Relaxed crystal structures

ZrFe2H4 (I41/a), relaxed in r2SCAN:
{"group": "I4_1/a", "origin": 2, "cell": {"a": 5.309, "c": 7.904}, "sites": [["Zr", "4a", 0, 0.25, 0.125], ["Fe", "8d", 0, 0, 0.5], ["H", "16f", 0.8123, 0.9244, 0.0672]]}
